Relaxed structures from a DFT study of these cases:
- an O vacancy with added F near the interface of amorphous HfO2 on amorphous SiO2
- an O vacancy near the interface of amorphous HfO2 on amorphous SiO2

They can include metastable forms and reference structures, such as a clean host or a free molecule. Learned potentials proposed many of the starting structures, and made any amorphous part.

A periodic cell (Hf40O150Si35), relaxed in r2SCAN:
225
Lattice="11 0 0 0 11 0 0 0 24.3671" pbc="T T T"
O 7.008 3.711 0.072
Si 7.961 2.39 0.186
Hf 8.015 7.369 0.159
Hf 3.296 10.779 0.216
O 1.186 3.281 0.564
O 0.787 8.749 0.584
O 6.986 1.276 0.921
Hf 4.309 7.616 0.899
O 9.277 2.815 1.08
Hf 10.572 4.622 1.153
O 6.222 8.025 1.224
O 1.62 0.286 1.265
O 9.014 8.732 1.404
Hf 10.796 10.425 1.393
O 8.694 5.846 1.499
Hf 7.232 10.1 1.477
O 3.963 0.91 1.864
O 3.425 9.298 1.868
O 8.974 0.161 1.978
Hf 2.208 2.118 2.067
O 0.63 5.878 2.282
O 4.131 3.395 2.517
O 3.419 6.721 2.47
Hf 5.625 1.971 2.694
O 0.128 1.393 2.9
O 5.809 10.809 2.926
O 7.346 3.029 2.974
O 0.171 9.15 3.008
Hf 9.207 1.894 3.107
O 9.791 4.133 3.23
Hf 7.877 4.985 3.22
Hf 1.6 7.645 3.21
O 7.509 9.143 3.298
O 1.482 3.466 3.406
Hf 9.306 8.292 3.41
Hf 3.7 10.471 3.495
O 5.954 5.515 3.634
Hf 3.984 5.103 3.672
O 2.515 1.02 3.915
Hf 0.363 4.996 4.332
O 8.324 6.676 4.339
O 8.146 0.603 4.362
O 10.893 7.111 4.401
O 2.725 8.772 4.456
O 5.326 1.706 4.626
O 2.167 5.991 4.585
Hf 6.646 10.105 4.848
Hf 1.093 1.978 4.993
O 9.974 2.325 5.166
O 4.657 10.188 5.216
O 3.854 3.894 5.315
O 9.245 9.104 5.309
O 7.623 4.431 5.446
O 6.121 8.177 5.444
O 4.453 6.297 5.572
O 0.262 0.162 5.685
Hf 6.517 6.227 5.71
O 1.25 3.882 5.82
O 10.156 5.305 6.031
Hf 9.177 0.338 6.072
Hf 4.094 8.377 6.122
Hf 9.805 7.309 6.215
Hf 4.426 2.212 6.337
O 2.401 1.648 6.609
Hf 9.066 3.617 6.576
Hf 2.731 5.163 6.582
O 7.271 10.649 6.696
O 8.353 1.833 7.148
O 8.028 6.809 7.064
O 0.441 8.04 7.125
Hf 0.8 10.082 7.238
O 2.751 9.724 7.339
O 3.127 7.031 7.446
O 4.861 0.568 7.527
O 5.897 2.895 7.583
O 9.774 10.313 7.761
O 3.401 3.694 7.93
O 5.058 8.751 7.885
O 10.974 3.053 7.996
O 1.234 5.509 8.028
O 5.813 5.777 8.049
Hf 6.743 0.982 8.221
Hf 1.802 2.253 8.495
O 8.769 4.248 8.485
O 0.859 0.471 8.691
Hf 1.647 7.415 8.793
Hf 7.768 6.044 8.947
Hf 3.999 10.343 8.937
Hf 5.089 4.013 9.228
Hf 10.797 4.634 9.228
O 9.768 6.501 9.249
Hf 4.877 7.373 9.324
O 3.303 1.279 9.491
O 8.409 1.127 9.641
O 0.401 8.946 9.578
O 6.07 10.451 9.584
O 3.161 8.491 9.658
Hf 10.06 10.809 9.731
O 6.91 7.604 9.804
O 3.773 5.787 9.909
O 5.942 2.208 10.039
O 6.843 4.639 10.186
O 1.364 3.54 10.263
O 1.048 6.277 10.498
Hf 7.95 2.921 10.566
O 9.032 9.272 10.648
O 9.815 3.711 10.889
Hf 10.385 7.682 10.89
O 3.968 3.642 11
Hf 7.025 9.36 10.99
O 10.803 0.908 11.144
O 5.096 8.328 11.283
O 3.864 10.583 11.251
Hf 4.17 1.668 11.377
Hf 2.57 5.068 11.438
Hf 0.248 2.624 11.887
O 8.956 6.642 11.903
Si 4.152 9.303 12.194
O 7.317 10.895 12.161
O 2.346 1.89 12.325
O 7.821 2.445 12.43
O 0.327 7.938 12.572
O 5.4 1.566 12.898
Si 6.968 1.195 13.041
O 1.014 4.362 12.96
O 3.462 5.915 12.988
O 7.239 8.217 12.979
O 2.901 8.695 13.014
Si 8.374 7.065 13.327
O 5.188 9.746 13.399
Si 1.829 1.442 13.831
O 0.302 1.927 13.772
O 1.963 10.871 14
Si 0.036 7.638 14.121
Si 6.138 8.679 14.145
O 7.686 5.874 14.168
O 9.629 4.178 14.251
O 9.431 7.815 14.31
Si 0.226 4.588 14.409
Si 4.296 6.051 14.359
O 5.334 7.317 14.407
Si 2.288 9.361 14.375
O 7.406 0.928 14.575
O 5.044 4.622 14.589
O 0.413 6.17 14.636
O 2.777 2.191 14.882
O 0.95 8.673 14.947
Si 8.386 4.77 15.137
O 7.014 9.394 15.303
O 3.381 9.315 15.565
O 7.202 3.818 15.739
O 3.439 6.301 15.733
O 0.687 3.91 15.802
Si 7.626 10.866 15.751
Si 5.583 3.924 15.957
O 4.922 2.471 16.271
O 9.173 10.92 16.263
Si 3.37 2.024 16.374
O 9.119 5.456 16.404
O 0.271 1.464 16.843
O 3.066 0.535 16.895
Si 3.329 9.963 17.044
O 6.789 0.3 17.055
Si 0.866 2.977 17.104
O 5.051 4.846 17.203
Si 4.177 6.227 17.184
O 2.469 2.947 17.361
O 5.291 7.379 17.426
Si 9.978 0.682 17.456
O 4.728 9.858 17.763
Si 8.913 5.741 17.972
O 2.321 9.107 17.972
O 9.117 1.834 18.239
O 7.599 6.588 18.189
Si 6.138 10.402 18.208
O 3.071 6.512 18.333
O 0.128 3.503 18.456
O 10.178 6.57 18.517
Si 6.416 7.552 18.579
O 6.991 9.068 18.554
O 10.361 10.61 18.615
O 8.681 4.367 18.779
Si 2.569 7.904 19.04
Si 9.661 3.13 19.063
O 5.948 0.303 19.513
O 1.194 7.614 19.771
Si 10.65 7.246 19.898
O 5.874 7.136 20.052
Si 9.868 10.223 20.116
O 3.621 8.402 20.185
O 9.844 8.614 20.237
O 8.392 10.79 20.432
Si 6.994 0.544 20.699
O 9.657 2.891 20.68
O 7.184 2.131 20.811
O 10.449 6.18 21.109
Si 4.697 7.576 21.077
O 10.875 10.906 21.19
Si 8.344 2.885 21.639
O 3.91 6.301 21.69
O 7.799 4.357 22.013
O 6.314 10.998 22.048
O 5.386 8.518 22.227
Si 0.396 0.349 22.647
O 0.96 1.887 22.599
O 1 7.522 22.641
O 5.18 4.247 22.653
Si 10.633 6.59 22.67
O 2.568 4.131 22.768
Si 3.852 5.162 22.86
O 8.525 2.071 23.048
Si 6.116 9.74 23.008
O 1.7 10.3 22.961
Si 6.664 4.654 23.146
O 9.391 7.461 23.154
Si 1.95 2.82 23.504
O 6.741 6.185 23.565
Si 1.564 8.697 23.561
O 10.744 5.339 23.704
O 3.165 8.632 23.844
O 7.484 9.348 23.783
O 10.417 0.05 23.868
O 3.085 1.811 24.082
O 3.903 5.938 24.27
O 5.248 10.265 24.295
